Relaxed structures from a DFT study of the reaction Cl* + H* → HCl(g) (recombinative desorption) at neighbouring atoms of two dimers in one row (Ge-Cl and Ge-H) on otherwise clean Ge(001)-2×1, with one C atom as the first atom's partner in its dimer

They can include metastable forms and reference structures, such as a clean host or a free molecule. Learned potentials proposed many of the starting structures, and made any amorphous part.

A slab (CGe111H32), relaxed in r2SCAN+rVV10 with the first 64 atoms held:
144
Lattice="16.001 0 0 0 16.001 0 0 0 25" pbc="T T F"
H 2 0.829 6
H 6 0.829 6
H 10.001 0.829 6
H 14.001 0.829 6
H 2 3.171 6
H 6 3.171 6
H 10.001 3.171 6
H 14.001 3.171 6
H 2 4.829 6
H 6 4.829 6
H 10.001 4.829 6
H 14.001 4.829 6
H 2 7.171 6
H 6 7.171 6
H 10.001 7.171 6
H 14.001 7.171 6
H 2 8.83 6
H 6 8.83 6
H 10.001 8.83 6
H 14.001 8.83 6
H 2 11.172 6
H 6 11.172 6
H 10.001 11.172 6
H 14.001 11.172 6
H 2 12.83 6
H 6 12.83 6
H 10.001 12.83 6
H 14.001 12.83 6
H 2 15.172 6
H 6 15.172 6
H 10.001 15.172 6
H 14.001 15.172 6
Ge 2 2 7
Ge 6 2 7
Ge 10.001 2 7
Ge 14.001 2 7
Ge 2 6 7
Ge 6 6 7
Ge 10.001 6 7
Ge 14.001 6 7
Ge 2 10.001 7
Ge 6 10.001 7
Ge 10.001 10.001 7
Ge 14.001 10.001 7
Ge 2 14.001 7
Ge 6 14.001 7
Ge 10.001 14.001 7
Ge 14.001 14.001 7
Ge 0 2 8.414
Ge 4 2 8.414
Ge 8.001 2 8.414
Ge 12.001 2 8.414
Ge 0 6 8.414
Ge 4 6 8.414
Ge 8.001 6 8.414
Ge 12.001 6 8.414
Ge 0 10.001 8.414
Ge 4 10.001 8.414
Ge 8.001 10.001 8.414
Ge 12.001 10.001 8.414
Ge 0 14.001 8.414
Ge 4 14.001 8.414
Ge 8.001 14.001 8.414
Ge 12.001 14.001 8.414
Ge 4.017 0 9.831
Ge 7.947 0 9.834
Ge 12.009 -0.001 9.832
Ge 15.935 0 9.827
Ge 4.06 4.002 9.828
Ge 7.981 3.993 9.813
Ge 12.07 3.993 9.816
Ge 15.97 4.007 9.84
Ge 4.01 8 9.828
Ge 7.95 8 9.809
Ge 12.02 8 9.815
Ge 15.947 8.001 9.814
Ge 4.06 11.999 9.828
Ge 7.982 12.009 9.814
Ge 12.07 12.007 9.816
Ge 15.97 11.994 9.84
Ge 1.968 -0.001 11.146
Ge 2.026 4.002 11.146
Ge 10.03 3.95 11.107
Ge 9.972 7.999 11.122
Ge 2.026 12 11.146
Ge 10.03 12.051 11.109
Ge 9.973 -0.001 11.175
Ge 1.967 8 11.152
Ge 5.98 0 11.341
Ge 13.965 0 11.339
Ge 6.036 3.996 11.334
Ge 5.987 8 11.312
Ge 13.988 8.001 11.309
Ge 6.036 12.004 11.334
Ge 14.007 4.031 11.367
Ge 14.007 11.97 11.367
Ge 10.057 5.956 12.432
Ge 10.058 10.044 12.43
Ge 2.001 2.001 12.533
Ge 1.998 5.998 12.542
Ge 1.998 10.003 12.54
Ge 2.001 14 12.536
Ge 10.02 2.003 12.556
Ge 10.02 13.998 12.559
Ge 6.005 2.003 12.809
Ge 14.001 2.009 12.799
Ge 5.99 6.015 12.785
Ge 13.953 6.056 12.83
Ge 13.954 9.945 12.832
Ge 5.99 9.984 12.785
Ge 6.006 13.997 12.808
Ge 14.002 13.992 12.798
Ge 8.146 5.965 14.029
Ge 8.147 10.035 14.027
Ge 0.09 1.874 14.129
Ge 3.909 2.132 14.134
Ge 3.912 5.872 14.141
Ge 0.073 6.142 14.132
Ge 11.806 6.18 14.135
Ge 11.806 9.821 14.134
Ge 0.075 9.858 14.132
Ge 3.91 10.131 14.14
Ge 3.911 13.87 14.135
Ge 0.089 14.125 14.13
Ge 8.098 1.85 14.154
Ge 11.929 2.183 14.159
Ge 11.93 13.819 14.162
Ge 8.096 14.152 14.156
C 11.125 8.001 14.584
Ge 9.269 8 14.807
Ge 3.011 0 14.919
Ge 11.031 0 14.936
Ge 9.101 3.922 14.946
Ge 0.976 4.011 14.916
Ge 3.011 8.001 14.925
Ge 0.976 11.989 14.917
Ge 9.101 12.079 14.945
Ge 0.621 0 15.743
Ge 11.461 4.163 15.743
Ge 11.46 11.838 15.742
Ge 8.643 0.001 15.765
Ge 3.369 4 15.751
Ge 0.631 8 15.752
Ge 3.37 12.002 15.751
